Relaxed structures: Fm-3m HfO2(110) on F-43m ZnSe(110)

4 cells of HfO2(110) on 3 of ZnSe(110), with [1-10] along [1-1-2]; the film is strained by −3.0% and −3.0% in the plane and +2.9% along its normal. The learned potential PET-MAD placed the film on the substrate, for up to three pairs of terminations. DFT then relaxed up to 6 Å on each side of the interface, with the rest of the substrate held and the rest of the film rigid, and the same atoms of each slab alone.

The interface (44 Hf, 88 O, 30 Se and 30 Zn atoms), relaxed in r2SCAN+rVV10:
192
Lattice="3.9914 5.6447 0 -7.9828 5.6447 0 0 0 53.76" pbc="T T F"
Se -3.995 4.356 7.265
Se -0.003 4.356 7.265
Se -3.995 10.001 7.265
Zn -2 3.236 7.897
Zn 1.991 3.236 7.897
Zn -2 8.88 7.897
Zn -3.991 5.633 9.334
Zn 0.001 5.633 9.334
Zn -3.991 11.277 9.334
Se -5.988 7.052 9.435
Se -1.996 7.052 9.435
Se 1.995 7.052 9.435
Zn -1.994 2.833 11.434
Zn 1.997 2.833 11.434
Se -3.991 4.252 11.39
Se 0 4.252 11.39
Zn -1.994 8.478 11.434
Se -3.991 9.897 11.39
Zn 0 0 13.403
Se -1.996 1.411 13.403
Zn -3.991 5.645 13.403
Zn 0 5.645 13.403
Se -5.987 7.056 13.403
Se -1.996 7.056 13.403
Zn -1.996 2.822 15.399
Zn 1.996 2.822 15.399
Se -3.991 4.234 15.399
Se 0 4.234 15.399
Zn -1.996 8.467 15.399
Se -3.991 9.878 15.399
Zn 0 0 17.395
Se -1.996 1.411 17.395
Zn -3.991 5.645 17.395
Zn 0 5.645 17.395
Se -5.987 7.056 17.395
Se -1.996 7.056 17.395
Zn -1.996 2.822 19.39
Zn 1.996 2.822 19.39
Se -3.991 4.234 19.39
Se 0 4.234 19.39
Zn -1.996 8.467 19.39
Se -3.991 9.878 19.39
Zn -3.969 5.689 21.35
Zn -0.017 5.621 21.393
Se 1.983 7.019 21.355
Se -5.988 7.07 21.412
Se -1.97 7.091 21.402
Zn -3.988 11.282 21.38
Zn -2.118 2.773 23.345
Se -0.043 4.117 23.346
Se -3.952 4.336 23.344
Zn -5.961 8.466 23.44
Zn -1.877 8.506 23.413
Se -3.966 9.851 23.39
Zn -0.06 0.383 24.952
Zn -0.102 5.647 25.155
Zn -3.798 5.659 25.419
Se 1.875 7.084 25.354
Se -5.925 7.002 25.451
Se -1.908 7.288 25.466
O -3.523 4.388 26.793
O -0.258 5.058 27.118
Hf -0.106 6.93 27.919
O -0.153 0.664 27.964
Hf -2.033 4.36 27.956
O -4.073 7.805 28.079
O -2.36 2.343 28.246
O 1.878 3.582 28.244
O -6.041 4.893 28.248
Hf -6.047 7.069 28.238
O -1.961 6.354 28.367
Hf -4.07 9.879 28.387
Hf -1.179 1.482 29.623
O 0.774 6.104 29.608
O -0.825 7.97 29.745
O -0.947 3.689 29.82
O -3.147 4.763 29.819
Hf -3.072 7.058 29.85
O 0.849 1.965 29.957
Hf 1.029 4.12 30.022
Hf -5.114 4.3 29.996
O -5.032 6.459 29.992
O 3.01 5.047 30.056
O -3.133 9.118 30.052
O -2.042 2.047 31.535
O -2.012 6.339 31.581
Hf -2.034 4.214 31.662
Hf -0.054 7.071 31.722
O 1.955 3.488 31.757
O -5.995 4.904 31.763
O 0.014 4.932 31.826
O -4.028 3.526 31.868
Hf -6.055 7.03 31.85
O -3.998 7.716 31.881
Hf -4.041 9.894 31.871
O -0.014 0.685 31.959
Hf -1.053 1.411 33.624
O 0.961 2.103 33.624
O -1.071 3.541 33.624
Hf -5.045 4.233 33.624
Hf 0.942 4.233 33.624
O -3.03 4.926 33.624
O 2.957 4.926 33.624
O -5.063 6.363 33.624
O 0.924 6.363 33.624
Hf -3.049 7.055 33.624
O -1.035 7.748 33.624
O -3.067 9.186 33.624
O -0.074 0.719 35.456
O -2.033 2.103 35.457
O -4.065 3.541 35.456
O 1.922 3.541 35.456
Hf -2.051 4.233 35.456
O -6.024 4.926 35.457
O -0.037 4.926 35.457
O -2.069 6.363 35.456
Hf -6.043 7.055 35.456
Hf -0.056 7.055 35.456
O -4.028 7.748 35.457
Hf -4.047 9.878 35.456
Hf -1.053 1.411 37.289
O 0.961 2.103 37.289
O -1.071 3.541 37.289
Hf -5.045 4.233 37.289
Hf 0.942 4.233 37.289
O -3.03 4.926 37.289
O 2.957 4.926 37.289
O -5.063 6.363 37.289
O 0.924 6.363 37.289
Hf -3.049 7.055 37.289
O -1.035 7.748 37.289
O -3.067 9.186 37.289
O -0.074 0.719 39.121
O -2.033 2.103 39.121
O -4.065 3.541 39.121
O 1.922 3.541 39.121
Hf -2.051 4.233 39.121
O -6.024 4.926 39.121
O -0.037 4.926 39.121
O -2.069 6.363 39.121
Hf -6.043 7.055 39.121
Hf -0.056 7.055 39.121
O -4.028 7.748 39.121
Hf -4.047 9.878 39.121
Hf -1.053 1.411 40.953
O 0.961 2.103 40.954
O -1.071 3.541 40.953
Hf -5.045 4.233 40.953
Hf 0.942 4.233 40.953
O -3.03 4.926 40.954
O 2.957 4.926 40.954
O -5.063 6.363 40.953
O 0.924 6.363 40.953
Hf -3.049 7.055 40.953
O -1.035 7.748 40.954
O -3.067 9.186 40.953
Hf -2.049 4.231 42.721
Hf -6.041 7.053 42.721
Hf -0.053 7.053 42.721
Hf -4.045 9.875 42.721
O -0.063 0.711 42.787
O -2.021 2.097 42.79
O -4.054 3.533 42.787
O 1.933 3.533 42.787
O -6.013 4.919 42.79
O -0.025 4.919 42.79
O -2.059 6.356 42.787
O -4.017 7.741 42.79
O 0.943 2.117 44.617
O -1.074 3.543 44.611
O -3.048 4.939 44.617
O 2.939 4.939 44.617
O -5.065 6.365 44.611
O 0.922 6.365 44.611
O -1.052 7.762 44.617
O -3.069 9.187 44.611
Hf -1.058 1.415 44.779
Hf -5.05 4.237 44.779
Hf 0.937 4.237 44.779
Hf -3.054 7.059 44.779
Hf -2.055 4.237 46.239
Hf -6.047 7.059 46.239
Hf -0.06 7.059 46.239
Hf -4.051 9.881 46.239
O -0.041 0.696 46.503
O -2.063 2.125 46.495
O -4.033 3.519 46.503
O 1.954 3.519 46.503
O -6.055 4.947 46.495
O -0.067 4.947 46.495
O -2.037 6.341 46.503
O -4.059 7.769 46.495

The strained slab of Fm-3m HfO2(110) alone (44 Hf and 88 O atoms), relaxed in r2SCAN+rVV10:
132
Lattice="3.9914 5.6447 0 -7.9828 5.6447 0 0 0 33.6" pbc="T T F"
O -0.562 5.292 7.234
O -4.554 8.115 7.233
O -0.256 0.841 7.737
O -4.247 3.663 7.737
O -2.313 2.297 7.903
O -6.304 5.12 7.902
Hf -2.209 4.427 8.046
Hf -0.296 7.134 8.046
Hf -6.201 7.25 8.045
Hf -4.288 9.956 8.045
O 1.614 3.754 8.137
O -2.378 6.577 8.137
Hf -1.236 1.535 9.404
Hf -5.228 4.358 9.404
O -1.071 3.783 9.629
O 0.691 6.275 9.628
O -5.063 6.605 9.628
O -3.3 9.098 9.628
O 0.752 2.049 9.873
O -3.24 4.871 9.873
O 2.934 5.134 9.874
O -1.057 7.957 9.873
Hf 0.964 4.213 9.956
Hf -3.028 7.036 9.956
O -1.945 2.037 11.444
O -5.936 4.859 11.444
O 1.998 3.482 11.597
O -1.994 6.304 11.597
Hf -2.075 4.181 11.66
O 0.006 4.891 11.722
Hf -6.067 7.003 11.66
Hf -0.019 7.09 11.66
O -3.985 7.713 11.722
Hf -4.01 9.912 11.66
O 0.052 0.625 11.87
O -3.939 3.447 11.87
Hf -1.048 1.402 13.491
O 0.966 2.095 13.491
O -1.066 3.533 13.491
Hf -5.04 4.225 13.491
Hf 0.948 4.225 13.491
O -3.025 4.917 13.491
O 2.962 4.917 13.491
O -5.058 6.355 13.491
O 0.929 6.355 13.491
Hf -3.044 7.047 13.491
O -1.03 7.74 13.491
O -3.062 9.177 13.491
O -0.068 0.71 15.323
O -2.027 2.095 15.323
O -4.06 3.533 15.323
O 1.927 3.533 15.323
Hf -2.046 4.225 15.323
O -6.019 4.917 15.323
O -0.032 4.917 15.323
O -2.064 6.355 15.323
Hf -6.037 7.047 15.323
Hf -0.05 7.047 15.323
O -4.023 7.74 15.323
Hf -4.042 9.869 15.323
Hf -1.048 1.402 17.155
O 0.966 2.095 17.155
O -1.066 3.533 17.155
Hf -5.04 4.225 17.155
Hf 0.948 4.225 17.155
O -3.025 4.917 17.155
O 2.962 4.917 17.155
O -5.058 6.355 17.155
O 0.929 6.355 17.155
Hf -3.044 7.047 17.155
O -1.03 7.74 17.155
O -3.062 9.177 17.155
O -0.068 0.71 18.987
O -2.027 2.095 18.988
O -4.06 3.533 18.987
O 1.927 3.533 18.987
Hf -2.046 4.225 18.988
O -6.019 4.917 18.988
O -0.032 4.917 18.988
O -2.064 6.355 18.987
Hf -6.037 7.047 18.988
Hf -0.05 7.047 18.988
O -4.023 7.74 18.988
Hf -4.042 9.869 18.988
Hf -1.048 1.402 20.82
O 0.966 2.095 20.82
O -1.066 3.533 20.82
Hf -5.04 4.225 20.82
Hf 0.948 4.225 20.82
O -3.025 4.917 20.82
O 2.962 4.917 20.82
O -5.058 6.355 20.82
O 0.929 6.355 20.82
Hf -3.044 7.047 20.82
O -1.03 7.74 20.82
O -3.062 9.177 20.82
Hf -2.044 4.222 22.587
Hf -6.035 7.045 22.587
Hf -0.048 7.045 22.587
Hf -4.04 9.867 22.587
O -0.058 0.703 22.654
O -2.016 2.088 22.656
O -4.049 3.525 22.654
O 1.938 3.525 22.654
O -6.007 4.911 22.656
O -0.02 4.911 22.656
O -2.053 6.347 22.654
O -4.012 7.733 22.656
O 0.948 2.109 24.483
O -1.069 3.534 24.478
O -3.043 4.931 24.483
O 2.944 4.931 24.483
O -5.06 6.357 24.478
O 0.927 6.357 24.478
O -1.047 7.753 24.483
O -3.064 9.179 24.478
Hf -1.053 1.406 24.645
Hf -5.045 4.229 24.645
Hf 0.942 4.229 24.645
Hf -3.049 7.051 24.645
Hf -2.05 4.228 26.105
Hf -6.042 7.051 26.105
Hf -0.054 7.051 26.105
Hf -4.046 9.873 26.105
O -0.036 0.688 26.369
O -2.058 2.116 26.362
O -4.028 3.51 26.369
O 1.959 3.51 26.369
O -6.049 4.939 26.362
O -0.062 4.939 26.362
O -2.032 6.333 26.369
O -4.054 7.761 26.362
